Relaxed surfaces of Tl2TiTeO6 (R3)

Miller indices refer to the conventional cell with roughly a = 5.3 Å, c = 22.3 Å. A slab's termination, or an adsorbate's site, needn't be the most stable one. Unless it was free, the lattice is the bulk crystal's, which may come from another functional.

A (0001) slab (12 O, 2 Te, 2 Ti and 4 Tl atoms), relaxed in r2SCAN+rVV10 with the first 8 atoms held:
20
Lattice="5.2811 0 0 -2.6406 4.5736 0 0 0 27.1382" pbc="T T F"
O -1.013 1.784 11.066
O 1.602 2.804 11.066
O -0.589 4.559 11.066
Tl 0 0 12.583
Tl 0 3.049 14.555
O 3.655 0.26 16.076
O 1.038 1.278 16.076
O 3.228 3.036 16.076
Tl 0 0 7.416
O 0.994 1.785 8.914
O -1.591 2.821 8.914
O 0.598 4.542 8.914
Ti 2.641 1.525 9.972
Te 0 3.049 9.999
Te 2.641 1.525 17.141
Ti 0 0 17.172
O 1.648 0.261 18.228
O 4.232 1.297 18.228
O 2.042 3.016 18.228
Tl 0 3.049 19.726

A (0001) slab (18 O, 3 Te, 3 Ti and 6 Tl atoms), relaxed in r2SCAN+rVV10 with the first 12 atoms held:
30
Lattice="5.2811 0 0 -2.6406 4.5736 0 0 0 34.3433" pbc="T T F"
Tl 0 0 12.583
Tl 0 3.049 14.555
O 3.655 0.26 16.076
O 1.038 1.278 16.076
O 3.228 3.036 16.076
Ti 0 0 17.175
Te 2.641 1.525 17.171
O 1.627 0.26 18.272
O 4.242 1.279 18.272
O 2.052 3.034 18.272
Tl 0 3.049 19.788
Tl 2.641 1.525 21.76
Tl 0 0 7.445
O 0.997 1.783 8.944
O -1.595 2.819 8.944
O 0.598 4.545 8.944
Ti 2.641 1.525 10.017
Te 0 3.049 10.02
O -1.007 1.794 11.099
O 1.59 2.805 11.099
O -0.583 4.548 11.099
O 0.582 1.5 23.244
O -1.633 3.319 23.244
O 1.051 4.328 23.244
Te 0 0 24.321
Ti 0 3.049 24.327
O -0.599 1.496 25.399
O 1.644 3.307 25.399
O -1.046 4.344 25.399
Tl 2.641 1.525 26.898

A (0001) slab (12 O, 2 Te, 2 Ti and 4 Tl atoms), relaxed in r2SCAN+rVV10 with the first 8 atoms held:
20
Lattice="5.224 0 0 -2.612 4.5241 0 0 0 26.944" pbc="T T F"
O -0.987 1.763 11.043
O 1.579 2.788 11.043
O -0.592 4.497 11.043
Tl 0 0 12.565
Tl 0 3.016 14.379
O 3.6 0.256 15.906
O 1.033 1.278 15.906
O 3.202 2.99 15.906
Tl 0 0 7.351
O 0.983 1.752 8.877
O -1.586 2.797 8.877
O 0.603 4.499 8.877
Ti 2.612 1.508 9.957
Te 0 3.016 9.957
Ti 0 0 16.992
Te 2.612 1.508 16.99
O 1.63 0.244 18.071
O 4.198 1.29 18.071
O 2.008 2.99 18.071
Tl 0 3.016 19.598

A (0001) slab (18 O, 3 Te, 3 Ti and 6 Tl atoms), relaxed in r2SCAN+rVV10 with the first 12 atoms held:
30
Lattice="5.224 0 0 -2.612 4.5241 0 0 0 33.9726" pbc="T T F"
Tl 0 0 12.565
Tl 0 3.016 14.379
O 3.6 0.256 15.906
O 1.033 1.278 15.906
O 3.202 2.99 15.906
Ti 0 0 16.989
Te 2.612 1.508 16.987
O 1.625 0.255 18.071
O 4.191 1.28 18.071
O 2.02 2.989 18.071
Tl 0 3.016 19.594
Tl 2.612 1.508 21.407
Tl 0 0 7.352
O 0.981 1.752 8.878
O -1.585 2.799 8.878
O 0.604 4.498 8.878
Ti 2.612 1.508 9.955
Te 0 3.016 9.96
O -0.99 1.762 11.043
O 1.581 2.786 11.043
O -0.591 4.501 11.043
O 0.59 1.485 22.928
O -1.621 3.271 22.928
O 1.031 4.293 22.928
Te 0 0 24.011
Ti 0 3.016 24.016
O -0.605 1.481 25.093
O 1.632 3.26 25.093
O -1.027 4.307 25.093
Tl 2.612 1.508 26.62
